Relaxed crystal structures

K3NbO2(O2)2 (Imm2), relaxed in r2SCAN+rVV10:
{"group": "Imm2", "cell": {"a": 6.282, "b": 8.671, "c": 6.796}, "sites": [["Nb", "2a", 0, 0, 0], ["K", "2b", 0, 0.5, 0.9389], ["K", "4d", 0, 0.2723, 0.4904], ["O", "4c", 0.2246, 0, 0.1688], ["O", "8e", 0.1194, 0.1833, 0.8417]]}

K3NbO2(O2)2 (Fmm2), relaxed in r2SCAN+rVV10:
{"group": "Fmm2", "cell": {"a": 8.715, "b": 10.079, "c": 7.477}, "sites": [["K", "4a", 0, 0, 0], ["K", "8b", 0.25, 0.25, 0.229], ["Nb", "4a", 0, 0, 0.5153], ["O", "8c", 0, 0.1298, 0.313], ["O", "8c", 0, 0.212, 0.4781], ["O", "8d", 0.1743, 0, 0.6491]]}

K2NbClF6 (Fmm2), relaxed in r2SCAN+rVV10:
{"group": "Fmm2", "cell": {"a": 10.157, "b": 8.867, "c": 8.798}, "sites": [["Nb", "4a", 0, 0, 0], ["Cl", "4a", 0, 0, 0.2965], ["K", "8b", 0.25, 0.25, 0.2927], ["F", "8d", 0.1155, 0, 0.8229], ["F", "16e", 0.124, 0.1589, 0.0476]]}

Rb2NbClF6 (Fmm2), relaxed in r2SCAN+rVV10:
{"group": "Fmm2", "cell": {"a": 10.332, "b": 9.348, "c": 9.324}, "sites": [["Nb", "4a", 0, 0, 0], ["Cl", "4a", 0, 0, 0.2809], ["Rb", "8b", 0.25, 0.25, 0.289], ["F", "8d", 0.1132, 0, 0.8328], ["F", "16e", 0.1217, 0.151, 0.0448]]}

Cs2NbClF6 (Fmm2), relaxed in r2SCAN+rVV10:
{"group": "Fmm2", "cell": {"a": 10.654, "b": 9.905, "c": 9.868}, "sites": [["Nb", "4a", 0, 0, 0], ["Cl", "4a", 0, 0, 0.2662], ["Cs", "8b", 0.25, 0.25, 0.2856], ["F", "8d", 0.1097, 0, 0.842], ["F", "16e", 0.118, 0.1427, 0.0423]]}

Rb2NbClF6 (Fmm2), relaxed in HSE06+D3:
{"group": "Fmm2", "cell": {"a": 10.463, "b": 9.327, "c": 9.217}, "sites": [["Nb", "4a", 0, 0, 0], ["Cl", "4a", 0, 0, 0.2829], ["Rb", "8b", 0.25, 0.25, 0.2889], ["F", "8d", 0.1113, 0, 0.8318], ["F", "16e", 0.1195, 0.1505, 0.0451]]}
